Relaxed structures from a DFT study of Al on Ga's site at the inversion domain boundary of the type IDB* on (10-10) in GaN (P63mc)

They can include metastable forms and reference structures, such as a clean host or a free molecule. Learned potentials proposed many of the starting structures, and made any amorphous part.

A guest at one site (AlGa143N144), relaxed in r2SCAN:
288
Lattice="9.551 0 0 0 10.3685 0 0 0 33.1744" pbc="T T T"
N 0.003 3.192 0.878
N 3.181 3.192 0.878
N 6.368 3.195 0.876
Ga 0.003 5.148 0.879
Ga 3.181 5.148 0.879
Ga 6.368 5.148 0.877
N 0 8.379 0.877
N 3.184 8.379 0.877
N 6.368 8.378 0.876
Ga 0.006 10.333 0.886
Ga 3.178 10.333 0.886
Ga 6.368 10.332 0.878
N 1.592 0.586 1.841
N 4.776 0.603 1.795
N 7.959 0.603 1.795
Ga 1.592 2.546 1.798
Ga 4.776 2.555 1.793
Ga 7.96 2.555 1.793
N 1.592 5.794 1.798
N 4.775 5.785 1.795
N 7.96 5.785 1.795
Ga 1.592 7.749 1.801
Ga 4.776 7.739 1.793
Ga 7.959 7.739 1.793
N 1.592 3.198 3.632
N 4.773 3.192 3.633
N 7.962 3.192 3.633
Ga 1.592 5.15 3.634
Ga 4.773 5.15 3.635
Ga 7.962 5.15 3.635
N 1.592 8.433 3.632
N 4.776 8.38 3.632
N 7.959 8.38 3.632
Al 1.592 10.338 3.633
Ga 4.769 10.335 3.635
Ga 7.966 10.335 3.635
N 0.039 0.585 4.526
N 3.145 0.585 4.526
N 6.367 0.601 4.548
Ga 0.004 2.542 4.54
Ga 3.18 2.542 4.54
Ga 6.368 2.551 4.542
N 0.003 5.794 4.548
N 3.181 5.794 4.548
N 6.368 5.784 4.55
Ga 0.007 7.746 4.538
Ga 3.177 7.746 4.539
Ga 6.368 7.735 4.542
N 0.001 3.201 6.378
N 3.183 3.201 6.378
N 6.368 3.203 6.383
Ga 0.001 5.148 6.394
Ga 3.183 5.148 6.394
Ga 6.368 5.148 6.397
N 0.001 8.388 6.383
N 3.183 8.388 6.383
N 6.368 8.387 6.383
Ga 0.005 10.333 6.387
Ga 3.179 10.333 6.387
Ga 6.368 10.331 6.395
N 1.592 0.593 7.277
N 4.772 0.592 7.271
N 7.963 0.592 7.271
Ga 1.592 2.574 7.269
Ga 4.775 2.573 7.268
Ga 7.96 2.574 7.268
N 1.592 5.775 7.278
N 4.775 5.775 7.278
N 7.96 5.775 7.278
Ga 1.592 7.757 7.271
Ga 4.775 7.757 7.269
Ga 7.96 7.757 7.269
Ga 1.592 0.657 9.223
Ga 4.774 0.656 9.22
Ga 7.961 0.656 9.22
N 1.592 2.639 9.215
N 4.775 2.638 9.214
N 7.96 2.638 9.214
Ga 1.592 5.841 9.225
Ga 4.775 5.841 9.224
Ga 7.96 5.841 9.224
N 1.592 7.822 9.217
N 4.776 7.822 9.216
N 7.96 7.822 9.216
N 0 0.027 10.111
N 3.184 0.027 10.111
N 6.368 0.027 10.107
Ga 0 3.266 10.097
Ga 3.184 3.266 10.097
Ga 6.368 3.266 10.096
N 0 5.211 10.112
N 3.184 5.211 10.112
N 6.368 5.211 10.111
Ga 0 8.45 10.097
Ga 3.184 8.45 10.097
Ga 6.368 8.451 10.096
N 0 2.629 11.945
N 3.184 2.629 11.945
N 6.368 2.629 11.944
N 0 7.813 11.945
N 3.184 7.813 11.945
N 6.368 7.813 11.945
Ga 0 0.679 11.952
Ga 3.184 0.679 11.952
Ga 6.368 0.679 11.95
Ga 0 5.863 11.953
Ga 3.184 5.863 11.953
Ga 6.368 5.863 11.953
N 1.592 0.036 12.864
N 4.776 0.036 12.864
N 7.959 0.036 12.864
Ga 1.592 3.265 12.862
Ga 4.776 3.265 12.862
Ga 7.959 3.265 12.862
N 1.592 5.22 12.865
N 4.776 5.22 12.865
N 7.959 5.22 12.865
Ga 1.592 8.45 12.862
Ga 4.776 8.45 12.862
Ga 7.959 8.45 12.862
Ga 1.592 0.675 14.704
Ga 4.776 0.675 14.704
Ga 7.959 0.675 14.704
N 1.592 2.628 14.703
N 4.776 2.628 14.702
N 7.959 2.628 14.702
Ga 1.592 5.859 14.705
Ga 4.776 5.859 14.704
Ga 7.959 5.859 14.704
N 1.592 7.813 14.703
N 4.776 7.813 14.703
N 7.959 7.813 14.703
N 0 0.036 15.622
N 3.184 0.036 15.622
N 6.368 0.036 15.622
Ga 0 3.267 15.621
Ga 3.184 3.267 15.621
Ga 6.368 3.267 15.621
N 0 5.22 15.622
N 3.184 5.22 15.622
N 6.368 5.22 15.623
Ga 0 8.451 15.621
Ga 3.184 8.451 15.621
Ga 6.368 8.451 15.621
Ga 0 0.675 17.461
Ga 3.184 0.675 17.461
Ga 6.368 0.675 17.461
N 0 2.628 17.46
N 3.184 2.628 17.46
N 6.368 2.628 17.46
Ga 0 5.859 17.461
Ga 3.184 5.859 17.461
Ga 6.368 5.859 17.461
N 0 7.813 17.46
N 3.184 7.813 17.46
N 6.368 7.813 17.46
N 1.592 0.037 18.38
N 4.776 0.037 18.38
N 7.959 0.037 18.38
Ga 1.592 3.268 18.378
Ga 4.776 3.268 18.378
Ga 7.959 3.268 18.378
N 1.592 5.221 18.38
N 4.776 5.221 18.38
N 7.959 5.221 18.38
Ga 1.592 8.452 18.378
Ga 4.776 8.452 18.378
Ga 7.959 8.452 18.378
Ga 1.592 0.674 20.221
Ga 4.776 0.674 20.221
Ga 7.959 0.674 20.221
N 1.592 2.628 20.218
N 4.776 2.628 20.218
N 7.959 2.628 20.218
Ga 1.592 5.858 20.221
Ga 4.776 5.858 20.221
Ga 7.959 5.858 20.221
N 1.592 7.813 20.218
N 4.776 7.813 20.218
N 7.959 7.813 20.218
N 0 0.037 21.138
N 3.184 0.037 21.138
N 6.368 0.037 21.138
Ga 0 3.271 21.13
Ga 3.184 3.271 21.13
Ga 6.368 3.271 21.13
N 0 5.222 21.138
N 3.184 5.222 21.138
N 6.368 5.222 21.138
Ga 0 8.456 21.13
Ga 3.184 8.456 21.13
Ga 6.368 8.456 21.13
Ga 0 0.675 22.986
Ga 3.184 0.675 22.986
Ga 6.368 0.675 22.986
N 0 2.62 22.971
N 3.184 2.62 22.971
N 6.368 2.62 22.971
Ga 0 5.859 22.986
Ga 3.184 5.859 22.986
Ga 6.368 5.859 22.986
N 0 7.804 22.972
N 3.184 7.804 22.972
N 6.368 7.804 22.972
N 1.592 0.047 23.869
N 4.776 0.047 23.869
N 7.959 0.047 23.869
Ga 1.592 3.25 23.859
Ga 4.776 3.25 23.859
Ga 7.959 3.25 23.859
N 1.592 5.231 23.868
N 4.776 5.231 23.868
N 7.959 5.231 23.868
Ga 1.592 8.434 23.859
Ga 4.776 8.434 23.86
Ga 7.959 8.434 23.86
N 1.592 3.183 25.806
N 4.776 3.183 25.806
N 7.959 3.183 25.806
Ga 1.592 5.164 25.815
Ga 4.776 5.164 25.815
Ga 7.959 5.164 25.815
N 1.592 8.367 25.806
N 4.776 8.367 25.806
N 7.959 8.367 25.806
Ga 1.592 10.349 25.815
Ga 4.776 10.349 25.816
Ga 7.959 10.349 25.816
N 0 0.61 26.704
N 3.184 0.61 26.704
N 6.368 0.61 26.705
Ga 0 2.555 26.688
Ga 3.184 2.555 26.688
Ga 6.368 2.555 26.689
N 0 5.794 26.703
N 3.184 5.794 26.703
N 6.368 5.794 26.703
Ga 0 7.739 26.688
Ga 3.184 7.739 26.688
Ga 6.368 7.74 26.689
N 0 3.193 28.536
N 3.184 3.193 28.536
N 6.368 3.192 28.537
Ga 0 5.143 28.544
Ga 3.184 5.143 28.544
Ga 6.368 5.143 28.545
N 0 8.377 28.536
N 3.184 8.377 28.536
N 6.368 8.377 28.537
Ga 0 10.327 28.545
Ga 3.184 10.327 28.545
Ga 6.368 10.327 28.547
N 1.592 0.601 29.458
N 4.775 0.601 29.459
N 7.96 0.601 29.459
Ga 1.592 2.556 29.453
Ga 4.775 2.556 29.454
Ga 7.96 2.556 29.454
N 1.592 5.786 29.456
N 4.776 5.786 29.456
N 7.96 5.786 29.456
Ga 1.592 7.741 29.454
Ga 4.775 7.741 29.454
Ga 7.96 7.741 29.454
N 1.592 3.193 31.294
N 4.775 3.193 31.295
N 7.96 3.193 31.295
Ga 1.592 5.147 31.295
Ga 4.775 5.147 31.296
Ga 7.96 5.147 31.296
N 1.592 8.377 31.294
N 4.775 8.378 31.294
N 7.96 8.378 31.294
Ga 1.592 10.33 31.298
Ga 4.774 10.331 31.299
Ga 7.961 10.331 31.299
N 0.003 0.601 32.22
N 3.181 0.601 32.22
N 6.368 0.602 32.214
Ga 0.001 2.555 32.213
Ga 3.183 2.555 32.213
Ga 6.368 2.555 32.212
N 0.001 5.785 32.214
N 3.183 5.785 32.214
N 6.368 5.786 32.213
Ga 0.001 7.739 32.214
Ga 3.183 7.739 32.214
Ga 6.368 7.74 32.212

A guest at one site (AlGa143N144), relaxed in r2SCAN:
288
Lattice="9.551 0 0 0 10.3685 0 0 0 33.1744" pbc="T T T"
N 0.038 3.177 0.899
N 3.145 3.177 0.899
N 6.367 3.193 0.877
Ga 0.004 5.137 0.878
Ga 3.18 5.137 0.878
Ga 6.367 5.147 0.876
N 0.002 8.386 0.877
N 3.181 8.386 0.877
N 6.367 8.376 0.876
Ga 0.007 10.342 0.88
Ga 3.177 10.342 0.88
Ga 6.367 10.331 0.876
N 4.775 0.602 1.793
N 7.959 0.602 1.793
N 1.592 0.656 1.793
Al 1.592 2.559 1.792
Ga 4.768 2.555 1.791
Ga 7.966 2.555 1.791
N 1.592 5.789 1.793
N 4.773 5.783 1.792
N 7.962 5.783 1.792
Ga 1.592 7.739 1.792
Ga 4.773 7.739 1.791
Ga 7.962 7.739 1.791
N 1.592 3.178 3.584
N 4.775 3.195 3.63
N 7.959 3.195 3.63
Ga 1.592 5.139 3.628
Ga 4.775 5.149 3.633
Ga 7.959 5.149 3.633
N 1.592 8.386 3.627
N 4.775 8.377 3.63
N 7.96 8.377 3.63
Ga 1.592 10.342 3.625
Ga 4.775 10.332 3.633
Ga 7.959 10.332 3.633
N 0 0.601 4.548
N 3.183 0.601 4.548
N 6.367 0.6 4.549
Ga 0.005 2.551 4.532
Ga 3.178 2.551 4.532
Ga 6.367 2.55 4.54
N 0.003 5.783 4.547
N 3.18 5.783 4.547
N 6.367 5.785 4.549
Ga 0.002 7.735 4.539
Ga 3.181 7.735 4.539
Ga 6.367 7.735 4.541
N 0.003 3.202 6.375
N 3.181 3.202 6.375
N 6.367 3.202 6.381
Ga 0.001 5.147 6.396
Ga 3.182 5.147 6.396
Ga 6.367 5.147 6.397
N 0 8.386 6.381
N 3.183 8.386 6.381
N 6.367 8.386 6.383
Ga 0 10.331 6.395
Ga 3.183 10.331 6.395
Ga 6.367 10.331 6.397
N 1.592 0.59 7.278
N 4.774 0.591 7.277
N 7.96 0.591 7.277
Ga 1.592 2.571 7.267
Ga 4.773 2.572 7.265
Ga 7.961 2.572 7.265
N 1.592 5.775 7.279
N 4.775 5.774 7.278
N 7.96 5.774 7.278
Ga 1.592 7.757 7.269
Ga 4.775 7.756 7.269
Ga 7.959 7.756 7.269
Ga 1.592 0.658 9.224
Ga 4.775 0.658 9.223
Ga 7.959 0.658 9.224
N 1.592 2.639 9.214
N 4.774 2.64 9.213
N 7.96 2.64 9.213
Ga 1.592 5.842 9.225
Ga 4.775 5.842 9.224
Ga 7.959 5.842 9.224
N 1.592 7.823 9.216
N 4.775 7.823 9.215
N 7.959 7.823 9.215
N 0 0.028 10.112
N 3.184 0.028 10.112
N 6.367 0.028 10.111
Ga 0 3.267 10.096
Ga 3.183 3.267 10.096
Ga 6.367 3.267 10.095
N 0 5.212 10.112
N 3.183 5.212 10.112
N 6.367 5.212 10.112
Ga 0 8.452 10.097
Ga 3.184 8.452 10.097
Ga 6.367 8.452 10.097
N 0 2.63 11.945
N 3.183 2.63 11.945
N 6.367 2.63 11.944
N 0 7.814 11.945
N 3.183 7.814 11.945
N 6.367 7.814 11.945
Ga 0 0.68 11.953
Ga 3.183 0.68 11.953
Ga 6.367 0.68 11.953
Ga 0 5.864 11.954
Ga 3.183 5.864 11.954
Ga 6.367 5.864 11.953
N 1.592 0.037 12.865
N 4.775 0.037 12.865
N 7.959 0.037 12.865
Ga 1.592 3.266 12.862
Ga 4.775 3.266 12.862
Ga 7.959 3.266 12.862
N 1.592 5.221 12.865
N 4.775 5.221 12.865
N 7.959 5.221 12.865
Ga 1.592 8.45 12.863
Ga 4.775 8.45 12.862
Ga 7.959 8.45 12.862
Ga 1.592 0.676 14.705
Ga 4.775 0.676 14.705
Ga 7.959 0.676 14.705
N 1.592 2.629 14.703
N 4.775 2.629 14.703
N 7.959 2.629 14.703
Ga 1.592 5.86 14.705
Ga 4.775 5.86 14.705
Ga 7.959 5.86 14.705
N 1.592 7.813 14.703
N 4.775 7.813 14.703
N 7.959 7.813 14.703
N 0 0.037 15.623
N 3.184 0.037 15.623
N 6.367 0.037 15.623
Ga 0 3.267 15.622
Ga 3.184 3.267 15.622
Ga 6.367 3.267 15.622
N 0 5.221 15.623
N 3.184 5.221 15.623
N 6.367 5.221 15.623
Ga 0 8.452 15.622
Ga 3.183 8.452 15.622
Ga 6.367 8.452 15.622
Ga 0 0.675 17.462
Ga 3.183 0.675 17.462
Ga 6.367 0.675 17.462
N 0 2.629 17.461
N 3.183 2.629 17.461
N 6.367 2.629 17.461
Ga 0 5.859 17.462
Ga 3.183 5.859 17.462
Ga 6.367 5.859 17.462
N 0 7.813 17.461
N 3.183 7.813 17.461
N 6.367 7.813 17.461
N 1.592 0.037 18.381
N 4.775 0.037 18.381
N 7.959 0.037 18.381
Ga 1.592 3.268 18.379
Ga 4.775 3.268 18.379
Ga 7.959 3.268 18.379
N 1.592 5.221 18.381
N 4.775 5.221 18.381
N 7.959 5.221 18.381
Ga 1.592 8.452 18.379
Ga 4.775 8.452 18.379
Ga 7.959 8.452 18.379
Ga 1.592 0.674 20.221
Ga 4.775 0.674 20.221
Ga 7.959 0.674 20.221
N 1.592 2.628 20.219
N 4.775 2.628 20.219
N 7.959 2.628 20.219
Ga 1.592 5.858 20.221
Ga 4.775 5.858 20.221
Ga 7.959 5.858 20.221
N 1.592 7.813 20.219
N 4.775 7.813 20.218
N 7.959 7.813 20.218
N 0 0.037 21.139
N 3.184 0.037 21.139
N 6.367 0.037 21.139
Ga 0 3.272 21.131
Ga 3.184 3.272 21.131
Ga 6.367 3.272 21.131
N 0 5.222 21.139
N 3.184 5.222 21.139
N 6.367 5.222 21.139
Ga 0 8.456 21.131
Ga 3.184 8.456 21.131
Ga 6.367 8.456 21.131
Ga 0 0.675 22.987
Ga 3.184 0.675 22.987
Ga 6.367 0.675 22.987
N 0 2.62 22.972
N 3.184 2.62 22.972
N 6.367 2.62 22.972
Ga 0 5.859 22.987
Ga 3.184 5.859 22.987
Ga 6.367 5.859 22.987
N 0 7.804 22.972
N 3.184 7.804 22.972
N 6.367 7.804 22.972
N 1.592 0.047 23.869
N 4.775 0.047 23.869
N 7.959 0.047 23.869
Ga 1.592 3.249 23.86
Ga 4.776 3.249 23.861
Ga 7.959 3.249 23.861
N 1.592 5.231 23.869
N 4.775 5.231 23.869
N 7.959 5.231 23.869
Ga 1.592 8.434 23.86
Ga 4.775 8.434 23.86
Ga 7.959 8.434 23.86
N 1.592 3.183 25.807
N 4.776 3.183 25.808
N 7.959 3.183 25.808
Ga 1.592 5.164 25.816
Ga 4.776 5.164 25.816
Ga 7.959 5.164 25.816
N 1.592 8.367 25.806
N 4.776 8.367 25.807
N 7.959 8.367 25.807
Ga 1.592 10.349 25.815
Ga 4.776 10.349 25.816
Ga 7.959 10.349 25.816
N 0 0.61 26.703
N 3.184 0.61 26.703
N 6.367 0.61 26.704
Ga 0 2.555 26.689
Ga 3.184 2.555 26.689
Ga 6.367 2.555 26.691
N 0 5.794 26.703
N 3.183 5.794 26.703
N 6.367 5.794 26.704
Ga 0 7.739 26.688
Ga 3.184 7.739 26.688
Ga 6.367 7.739 26.689
N 0 3.192 28.538
N 3.184 3.192 28.538
N 6.367 3.192 28.541
Ga 0 5.142 28.545
Ga 3.183 5.142 28.545
Ga 6.367 5.142 28.546
N 0 8.377 28.536
N 3.184 8.377 28.536
N 6.367 8.377 28.537
Ga 0 10.327 28.544
Ga 3.184 10.327 28.544
Ga 6.367 10.327 28.546
N 1.592 0.601 29.456
N 4.775 0.601 29.457
N 7.959 0.601 29.457
Ga 1.592 2.556 29.455
Ga 4.774 2.556 29.458
Ga 7.961 2.556 29.458
N 1.592 5.786 29.456
N 4.775 5.785 29.457
N 7.959 5.785 29.457
Ga 1.592 7.74 29.453
Ga 4.775 7.74 29.454
Ga 7.959 7.74 29.454
N 1.592 3.194 31.294
N 4.772 3.193 31.301
N 7.962 3.193 31.301
Ga 1.592 5.147 31.295
Ga 4.775 5.146 31.297
Ga 7.96 5.146 31.297
N 1.592 8.377 31.294
N 4.774 8.377 31.294
N 7.96 8.377 31.294
Ga 1.592 10.33 31.295
Ga 4.774 10.33 31.297
Ga 7.96 10.33 31.296
N 0 0.602 32.212
N 3.183 0.602 32.213
N 6.367 0.6 32.212
Ga 0.005 2.556 32.221
Ga 3.179 2.556 32.221
Ga 6.367 2.554 32.213
N 0 5.784 32.216
N 3.183 5.784 32.216
N 6.367 5.786 32.212
Ga 0.001 7.74 32.215
Ga 3.183 7.74 32.215
Ga 6.367 7.739 32.211

A guest at one site (AlGa143N144), relaxed in r2SCAN:
288
Lattice="9.551 0 0 0 10.3685 0 0 0 33.1744" pbc="T T T"
N 0 3.197 0.874
N 3.181 3.191 0.876
N 6.37 3.191 0.876
Ga 0 5.148 0.875
Ga 3.181 5.147 0.876
Ga 6.37 5.147 0.876
N 0 8.432 0.874
N 3.184 8.379 0.874
N 6.367 8.379 0.874
Al 0 10.336 0.874
Ga 3.177 10.333 0.875
Ga 6.375 10.333 0.875
N 1.554 0.585 1.768
N 4.776 0.601 1.79
N 7.998 0.585 1.768
Ga 1.588 2.545 1.788
Ga 7.963 2.545 1.788
Ga 4.776 2.554 1.791
N 1.589 5.794 1.79
N 4.776 5.784 1.792
N 7.962 5.794 1.79
Ga 1.585 7.749 1.787
Ga 4.776 7.738 1.79
Ga 7.966 7.749 1.787
N 1.592 3.192 3.625
N 4.776 3.194 3.629
N 7.96 3.192 3.625
Ga 1.591 5.149 3.629
Ga 4.776 5.148 3.632
Ga 7.96 5.149 3.629
N 1.591 8.379 3.629
N 4.776 8.377 3.629
N 7.96 8.379 3.629
Ga 1.587 10.334 3.622
Ga 4.776 10.332 3.63
Ga 7.964 10.334 3.622
N 0 0.602 4.548
N 3.18 0.6 4.541
N 6.371 0.6 4.541
Ga 0 2.551 4.54
Ga 3.183 2.551 4.538
Ga 6.368 2.551 4.539
N 0 5.784 4.548
N 3.183 5.784 4.548
N 6.369 5.784 4.547
Ga 0 7.735 4.541
Ga 3.183 7.734 4.539
Ga 6.369 7.735 4.539
N 0 3.203 6.381
N 3.183 3.202 6.38
N 6.368 3.202 6.38
Ga 0 5.147 6.396
Ga 3.184 5.147 6.395
Ga 6.368 5.147 6.395
N 0 8.386 6.382
N 3.184 8.387 6.38
N 6.368 8.387 6.38
Ga 0 10.331 6.394
Ga 3.182 10.331 6.391
Ga 6.369 10.331 6.391
N 1.592 0.591 7.276
N 4.776 0.591 7.273
N 7.959 0.591 7.276
Ga 1.592 2.572 7.268
Ga 4.776 2.572 7.267
Ga 7.96 2.572 7.268
N 1.592 5.775 7.278
N 4.776 5.775 7.277
N 7.959 5.775 7.278
Ga 1.592 7.757 7.269
Ga 4.776 7.757 7.268
Ga 7.959 7.757 7.269
Ga 1.592 0.657 9.223
Ga 4.776 0.657 9.221
Ga 7.959 0.657 9.223
N 1.592 2.638 9.215
N 4.776 2.638 9.214
N 7.96 2.638 9.215
Ga 1.592 5.841 9.224
Ga 4.776 5.842 9.223
Ga 7.959 5.841 9.224
N 1.592 7.823 9.215
N 4.776 7.823 9.215
N 7.959 7.823 9.215
N 0 0.027 10.111
N 3.184 0.027 10.11
N 6.367 0.027 10.11
Ga 0 3.266 10.097
Ga 3.184 3.266 10.096
Ga 6.367 3.266 10.096
N 0 5.211 10.112
N 3.184 5.211 10.111
N 6.367 5.211 10.111
Ga 0 8.451 10.097
Ga 3.184 8.451 10.097
Ga 6.368 8.451 10.097
N 0 2.629 11.945
N 3.184 2.629 11.944
N 6.368 2.629 11.944
N 0 7.813 11.945
N 3.184 7.813 11.945
N 6.368 7.813 11.945
Ga 0 0.679 11.953
Ga 3.184 0.679 11.952
Ga 6.367 0.679 11.952
Ga 0 5.863 11.953
Ga 3.184 5.863 11.953
Ga 6.368 5.863 11.953
N 1.592 0.036 12.865
N 4.776 0.036 12.865
N 7.959 0.036 12.865
Ga 1.592 3.265 12.862
Ga 4.776 3.265 12.862
Ga 7.959 3.265 12.862
N 1.592 5.22 12.865
N 4.776 5.22 12.865
N 7.959 5.22 12.865
Ga 1.592 8.45 12.862
Ga 4.776 8.45 12.862
Ga 7.959 8.45 12.862
Ga 1.592 0.675 14.704
Ga 4.776 0.675 14.704
Ga 7.96 0.675 14.704
N 1.592 2.629 14.703
N 4.776 2.629 14.703
N 7.96 2.629 14.703
Ga 1.592 5.86 14.705
Ga 4.776 5.86 14.705
Ga 7.96 5.86 14.705
N 1.592 7.813 14.703
N 4.776 7.813 14.703
N 7.96 7.813 14.703
N 0 0.036 15.622
N 3.184 0.036 15.623
N 6.368 0.036 15.623
Ga 0 3.267 15.621
Ga 3.184 3.267 15.622
Ga 6.368 3.267 15.622
N 0 5.221 15.623
N 3.184 5.221 15.623
N 6.368 5.221 15.623
Ga 0 8.451 15.622
Ga 3.184 8.451 15.622
Ga 6.368 8.451 15.622
Ga 0 0.675 17.462
Ga 3.184 0.675 17.462
Ga 6.368 0.675 17.462
N 0 2.628 17.461
N 3.184 2.628 17.461
N 6.368 2.628 17.461
Ga 0 5.859 17.462
Ga 3.184 5.859 17.462
Ga 6.368 5.859 17.462
N 0 7.813 17.461
N 3.184 7.813 17.461
N 6.368 7.813 17.461
N 1.592 0.037 18.381
N 4.776 0.037 18.381
N 7.96 0.037 18.381
Ga 1.592 3.268 18.379
Ga 4.776 3.268 18.379
Ga 7.96 3.268 18.379
N 1.592 5.221 18.38
N 4.776 5.221 18.38
N 7.96 5.221 18.38
Ga 1.592 8.452 18.379
Ga 4.776 8.452 18.379
Ga 7.96 8.452 18.379
Ga 1.592 0.674 20.221
Ga 4.776 0.674 20.221
Ga 7.96 0.674 20.221
N 1.592 2.628 20.218
N 4.776 2.628 20.218
N 7.96 2.628 20.218
Ga 1.592 5.858 20.221
Ga 4.776 5.858 20.221
Ga 7.96 5.858 20.221
N 1.592 7.813 20.218
N 4.776 7.813 20.218
N 7.96 7.813 20.218
N 0 0.037 21.139
N 3.184 0.037 21.139
N 6.368 0.037 21.139
Ga 0 3.271 21.13
Ga 3.184 3.271 21.13
Ga 6.368 3.271 21.13
N 0 5.222 21.138
N 3.184 5.222 21.139
N 6.368 5.222 21.139
Ga 0 8.456 21.13
Ga 3.184 8.456 21.131
Ga 6.368 8.456 21.131
Ga 0 0.675 22.987
Ga 3.184 0.675 22.987
Ga 6.368 0.675 22.987
N 0 2.62 22.972
N 3.184 2.62 22.972
N 6.368 2.62 22.972
Ga 0 5.859 22.987
Ga 3.184 5.859 22.987
Ga 6.368 5.859 22.987
N 0 7.804 22.972
N 3.184 7.804 22.972
N 6.368 7.804 22.972
N 1.592 0.047 23.869
N 4.776 0.047 23.87
N 7.96 0.047 23.869
Ga 1.592 3.249 23.859
Ga 4.776 3.249 23.86
Ga 7.96 3.25 23.859
N 1.592 5.231 23.868
N 4.776 5.231 23.869
N 7.96 5.231 23.868
Ga 1.592 8.434 23.86
Ga 4.776 8.434 23.86
Ga 7.96 8.434 23.86
N 1.592 3.182 25.806
N 4.776 3.182 25.807
N 7.959 3.182 25.806
Ga 1.592 5.164 25.815
Ga 4.776 5.164 25.816
Ga 7.959 5.164 25.815
N 1.592 8.367 25.806
N 4.776 8.367 25.807
N 7.96 8.367 25.806
Ga 1.592 10.348 25.816
Ga 4.776 10.348 25.818
Ga 7.96 10.348 25.816
N 0 0.609 26.705
N 3.183 0.609 26.706
N 6.369 0.609 26.706
Ga 0 2.555 26.688
Ga 3.184 2.554 26.689
Ga 6.368 2.554 26.689
N 0 5.794 26.703
N 3.184 5.794 26.703
N 6.368 5.794 26.703
Ga 0 7.739 26.688
Ga 3.184 7.739 26.689
Ga 6.368 7.739 26.689
N 0 3.192 28.536
N 3.183 3.192 28.537
N 6.368 3.192 28.537
Ga 0 5.142 28.544
Ga 3.184 5.142 28.545
Ga 6.368 5.142 28.545
N 0 8.376 28.536
N 3.183 8.377 28.537
N 6.368 8.377 28.537
Ga 0 10.326 28.546
Ga 3.182 10.327 28.548
Ga 6.369 10.327 28.548
N 1.589 0.601 29.463
N 4.776 0.601 29.456
N 7.962 0.601 29.463
Ga 1.591 2.556 29.454
Ga 4.776 2.556 29.453
Ga 7.96 2.556 29.454
N 1.592 5.785 29.456
N 4.776 5.786 29.455
N 7.96 5.785 29.456
Ga 1.591 7.74 29.454
Ga 4.776 7.74 29.452
Ga 7.96 7.74 29.454
N 1.589 3.191 31.295
N 4.776 3.194 31.293
N 7.963 3.191 31.295
Ga 1.59 5.147 31.296
Ga 4.776 5.147 31.294
Ga 7.962 5.147 31.296
N 1.592 8.378 31.293
N 4.776 8.377 31.293
N 7.96 8.378 31.294
Ga 1.587 10.332 31.304
Ga 4.776 10.33 31.296
Ga 7.965 10.332 31.304
N 3.184 0.602 32.212
N 6.367 0.602 32.212
Ga 0 2.545 32.215
Ga 3.184 2.555 32.21
Ga 6.368 2.555 32.21
N 0 5.794 32.215
N 3.183 5.785 32.211
N 6.368 5.785 32.211
Ga 0 7.749 32.219
Ga 3.184 7.739 32.21
Ga 6.368 7.739 32.21
N 0 0.585 32.258
